Relaxed structures from a DFT study of the asymmetric 51.7° grain boundary (6 -8 5)/(2 0 -1) (Σ25) in fluorite CoSi2

They can include metastable forms and reference structures, such as a clean host or a free molecule. Learned potentials proposed many of the starting structures, and made any amorphous part.

A form of the boundary (123 Co and 246 Si atoms), relaxed in r2SCAN:
369
Lattice="9.9445 0 -0.0066 1.4206 15.8832 0 -1.0929 -4.5116 29.5564" pbc="T T T"
Si 6.027 11.92 0.01
Co 2.488 7.308 0.075
Si 8.88 2.791 0.251
Si 9.592 10.73 0.346
Si 2.454 1.542 0.387
Co 6.057 6.127 0.371
Si 3.179 9.488 0.436
Co 9.621 4.93 0.611
Si 6.739 8.304 0.735
Si 6.11 0.353 0.797
Co 3.169 3.694 0.763
Si 10.313 7.09 0.923
Si 11.024 15.025 0.923
Si 3.911 5.851 1.1
Si 4.625 13.77 1.137
Co 6.784 2.522 1.169
Co 0.318 1.326 1.334
Co 3.927 0.057 1.427
Si 7.483 4.689 1.462
Si 8.214 12.611 1.495
Si 1.068 3.477 1.691
Si 1.747 11.396 1.654
Si 4.597 2.233 1.797
Si 5.321 10.187 1.88
Co 8.96 14.785 1.921
Co 2.472 13.538 1.981
Si 1.797 -0.186 2.226
Si 8.854 9.044 2.163
Si 8.181 1.069 2.273
Si 2.469 7.801 2.306
Co 6.064 12.318 2.307
Si 6.088 6.584 2.613
Si 6.762 14.497 2.562
Co 3.175 9.947 2.688
Co 9.609 11.179 2.687
Si 9.602 5.381 2.846
Si 3.192 4.172 3.002
Co 6.742 8.775 3.01
Si 10.341 13.302 3.013
Si 3.899 12.101 3.059
Co 10.254 7.56 3.159
Co 3.931 6.303 3.335
Si 6.852 2.928 3.455
Si 7.491 10.892 3.485
Si 3.988 0.496 3.64
Si 0.303 1.795 3.559
Si 1.086 9.665 3.64
Si 4.608 8.486 3.731
Co 7.508 5.122 3.751
Co 4.646 2.682 4.038
Co 1.038 3.963 4.054
Si 1.804 6.15 4.111
Si 8.138 7.328 4.097
Si 2.496 13.994 4.184
Si 8.964 15.191 4.161
Co 1.85 0.28 4.411
Si 5.35 4.836 4.455
Si 6.07 12.731 4.539
Si 2.508 2.412 4.679
Co 6.803 14.888 4.836
Co 8.191 1.48 4.876
Si 3.194 10.413 4.885
Si 8.873 3.716 4.95
Si 9.693 11.506 4.97
Si 5.881 1.226 5.24
Si 6.638 9.171 5.24
Si 9.755 -0.034 5.322
Co 3.844 12.597 5.346
Si 10.11 8.003 5.4
Si 4.625 14.74 5.412
Si 4.02 6.755 5.52
Co 10.469 13.731 5.489
Co 7.532 11.263 5.938
Si 8.241 13.498 5.915
Si 7.518 5.606 5.957
Co 4.469 8.937 6.008
Co 1.306 9.81 6.006
Si 0.925 5.013 6.074
Si 4.35 3.106 6.213
Si 5.216 11.027 6.247
Co 1.89 6.962 6.283
Co 8.095 7.892 6.423
Si 1.802 11.929 6.398
Si 1.7 0.916 6.515
Co 1.939 3.172 6.748
Co 5.307 5.212 6.728
Si 9.477 2.136 6.95
Si 9.197 9.941 6.968
Si 4.978 -0.817 7.1
Si 7.332 0.892 7.104
Si 6.019 7.377 7.107
Co 9.14 4.395 7.317
Si 3.105 5.155 7.265
Si 4.388 13.282 7.349
Co 5.19 1.389 7.6
Co 2.225 13.734 7.609
Si 9.608 6.651 7.691
Co 3.853 7.309 7.781
Si 10.025 14.538 7.879
Si 1.734 8.196 8.153
Si 3.769 9.613 8.156
Si 7.896 13 8.198
Si 7.128 5.079 8.325
Si 0.813 0.015 8.442
Si 3.04 1.866 8.374
Si 6.036 11.472 8.352
Si 5.048 3.59 8.465
Co 1.519 10.43 8.484
Co 8.713 0.921 8.784
Co 7.497 7.354 8.872
Co 5.865 13.707 8.865
Co 2.77 3.996 9.122
Si 0.633 4.777 9.245
Si 8.639 3.166 9.331
Si 9.397 11.066 9.333
Si 1.581 12.597 9.389
Si 4.452 0.044 9.451
Si 6.568 1.606 9.464
Si 5.232 7.855 9.505
Si 7.277 9.498 9.476
Si 3.673 14.195 9.488
Si 2.923 6.252 9.554
Co 0.683 7.012 9.809
Co 9.381 13.305 9.817
Co 5.161 10.136 9.927
Co 2.292 0.516 10.099
Co 6.549 3.813 10.101
Si 2.975 10.734 10.435
Si 0.889 9.226 10.475
Si 7.986 -0.364 10.573
Si 0.137 1.21 10.629
Si 5.126 12.363 10.649
Si 7.289 13.994 10.637
Si 4.364 4.385 10.743
Si 6.607 6.058 10.655
Si 2.297 2.659 10.823
Si 8.674 7.604 10.765
Co 0.181 3.472 11.089
Co 8.719 9.87 11.146
Co 5.872 0.318 11.221
Co 4.417 6.628 11.238
Co 2.97 12.915 11.191
Si 10.082 5.698 11.724
Si 2.218 7.275 11.718
Si 8.699 12.091 11.741
Si 10.78 13.616 11.71
Si 4.436 8.88 11.76
Si 6.56 10.464 11.789
Si 1.566 -0.736 11.866
Si 3.734 0.875 11.875
Si 5.848 2.522 11.878
Si 7.999 4.1 11.852
Co 2.29 9.493 12.261
Co 9.379 -0.059 12.391
Co 6.574 12.69 12.377
Co 3.71 3.097 12.513
Co 7.981 6.324 12.473
Si 5.136 -0.979 13.004
Si 7.278 0.609 13.016
Si 9.407 2.191 12.965
Si 1.547 3.761 13.009
Si 3.701 5.348 13.026
Si 5.844 6.963 13.014
Si 7.985 8.587 12.99
Si 10.116 10.145 12.957
Si 2.285 11.691 12.985
Si 4.412 13.276 12.982
Co 1.551 6.009 13.51
Co 5.836 9.203 13.549
Co 10.104 12.374 13.534
Co 2.989 -0.394 13.629
Co 7.306 2.825 13.639
Si 1.579 8.241 14.1
Si 3.681 9.806 14.117
Si 8.685 -1.303 14.203
Si 0.846 0.254 14.204
Si 2.977 1.826 14.245
Si 5.162 3.451 14.243
Si 7.279 5.049 14.236
Si 9.397 6.641 14.227
Si 5.835 11.421 14.156
Si 7.988 13.023 14.163
Co 6.575 -0.645 14.781
Co 0.834 2.484 14.792
Co 5.126 5.687 14.778
Co 9.438 8.888 14.758
Co 3.697 12.017 14.769
Si 0.875 4.73 15.323
Si 2.993 6.323 15.314
Si 5.11 7.92 15.307
Si 7.295 9.546 15.305
Si 9.426 11.118 15.346
Si 1.587 12.674 15.347
Si 2.284 -1.651 15.386
Si 4.437 -0.049 15.394
Si 6.592 1.566 15.432
Si 8.693 3.131 15.45
Co 2.966 8.546 15.911
Co 7.283 11.766 15.921
Co 0.168 -1.002 16.016
Co 4.437 2.169 16.001
Co 8.721 5.362 16.04
Si 4.428 4.409 16.536
Si 6.571 6.024 16.524
Si 8.725 7.61 16.541
Si 2.995 10.763 16.534
Si 5.137 12.351 16.546
Si 5.86 -1.905 16.568
Si 7.987 -0.319 16.564
Si 0.156 1.227 16.593
Si 2.287 2.785 16.56
Si 0.865 9.181 16.585
Co 6.562 8.275 17.036
Co 2.291 5.048 17.077
Co 3.698 -1.319 17.173
Co 0.894 11.431 17.159
Co 7.982 1.879 17.289
Si 2.273 7.272 17.698
Si 4.424 8.849 17.672
Si 6.539 10.497 17.675
Si 8.707 12.108 17.683
Si -0.508 -2.244 17.84
Si 1.573 -0.719 17.809
Si 3.712 0.908 17.761
Si 5.836 2.492 17.79
Si 8.054 4.097 17.832
Si 0.19 5.673 17.826
Co 5.855 4.744 18.311
Co 4.4 11.054 18.329
Co 7.303 -1.544 18.359
Co 1.553 1.501 18.404
Co 10.091 7.9 18.461
Si 7.975 8.713 18.727
Si 1.599 3.768 18.785
Si 5.908 6.986 18.806
Si 2.984 -2.623 18.913
Si 5.146 -0.991 18.901
Si 3.666 5.313 18.895
Si 10.136 10.162 18.921
Si 2.286 11.736 18.977
Si 7.297 0.638 19.115
Si 9.383 2.146 19.075
Co 3.723 7.559 19.448
Co 7.98 10.856 19.451
Co 5.112 1.235 19.622
Co 0.891 -1.934 19.733
Co 9.589 4.359 19.741
Si 5.041 3.516 20.045
Si 7.349 5.12 19.995
Si 6.599 -2.823 20.062
Si 2.995 1.874 20.073
Si 3.704 9.765 20.085
Si 5.82 11.327 20.099
Si 8.691 -1.226 20.161
Si 0.875 0.305 20.217
Si 1.633 8.206 20.219
Si 9.64 6.594 20.305
Co 7.503 7.376 20.427
Co 4.407 -2.336 20.685
Co 2.775 4.017 20.678
Co 1.559 10.451 20.766
Co 8.753 0.942 21.066
Si 5.224 7.782 21.085
Si 9.459 11.357 21.108
Si 4.236 -0.101 21.197
Si 3.144 6.293 21.225
Si 7.232 9.505 21.176
Si 2.376 -1.628 21.352
Si 6.504 1.759 21.394
Si 8.539 3.175 21.397
Si 0.247 -3.166 21.671
Co 6.419 4.063 21.768
Co 8.047 -2.363 21.94
Si 0.664 4.72 21.859
Co 5.083 9.983 21.95
Si 5.884 -1.91 22.201
Co 1.132 6.977 22.233
Si 7.167 6.216 22.285
Si 4.253 3.995 22.443
Si 2.941 10.479 22.446
Si 5.294 12.188 22.45
Si 1.075 1.431 22.582
Si 0.796 9.236 22.6
Co 4.965 6.16 22.821
Co 8.333 8.2 22.802
Si 8.572 10.456 23.034
Co 2.177 3.479 23.127
Si 8.47 -0.558 23.152
Si 5.056 0.345 23.303
Co 8.382 4.41 23.267
Si 5.922 8.265 23.337
Co 8.966 1.562 23.544
Co 5.803 2.435 23.542
Si 9.347 6.359 23.476
Si 2.031 -2.126 23.635
Co 2.74 0.108 23.612
Si 2.754 5.765 23.592
Si 6.252 4.617 24.03
Si 5.647 -3.368 24.137
Co -0.197 -2.359 24.061
Si 0.162 3.368 24.15
Co 6.428 -1.225 24.204
Si 0.517 11.406 24.228
Si 3.634 2.201 24.309
Si 4.391 10.145 24.31
Si 0.579 -0.134 24.58
Si 1.399 7.655 24.6
Co 3.469 -3.516 24.714
Si 7.079 0.959 24.664
Co 2.081 9.891 24.674
Si 7.764 8.96 24.871
Si 4.202 -1.359 25.011
Si 4.923 6.536 25.095
Co 8.422 11.092 25.138
Si 1.308 -3.819 25.389
Si 7.777 -2.623 25.366
Si 8.468 5.222 25.439
Si 2.135 4.044 25.453
Co 9.234 7.408 25.496
Co 5.626 8.689 25.512
Si 5.665 2.886 25.818
Co 2.764 6.25 25.799
Si 9.186 1.706 25.91
Si 6.284 10.875 25.91
Si 9.969 9.577 25.99
Si 2.781 0.479 26.065
Si 3.42 8.444 26.095
Co 6.341 5.068 26.215
Co 0.018 3.812 26.391
Si -0.068 -1.93 26.536
Si 6.373 -0.729 26.491
Co 3.531 2.596 26.54
Si 7.08 7.199 26.548
Si 0.67 5.991 26.704
Co 0.663 0.193 26.863
Co 7.098 1.425 26.862
Si 4.185 4.788 26.937
Si 3.51 -3.125 26.988
Co 4.208 -0.947 27.243
Si 7.803 3.571 27.244
Si 2.092 10.302 27.277
Si 8.476 11.558 27.323
Si 1.418 2.328 27.387
Co 1.312 -3.413 27.629
Co 7.801 -2.166 27.569
Si 4.951 1.185 27.67
Si 5.675 9.139 27.753
Si 8.525 -0.024 27.896
Si 9.204 7.894 27.859
Si 2.058 -1.239 28.055
Si 2.789 6.683 28.087
Co 6.345 11.315 28.123
Co 9.954 10.046 28.216
Si 5.647 -2.398 28.413
Si 6.361 5.52 28.45
Co 3.488 8.849 28.381
Si -0.752 -3.653 28.626
Si -0.041 4.282 28.627
Si 3.534 3.068 28.815
Co 7.103 7.678 28.787
Si 4.162 11.019 28.753
Co 0.651 6.441 28.939
Si 7.094 1.884 29.114
Si 0.68 0.642 29.204
Co 4.215 5.244 29.179
Si 7.818 9.83 29.163
Si 1.392 8.58 29.299
Si 4.245 -0.548 29.54
Co 7.785 4.063 29.475
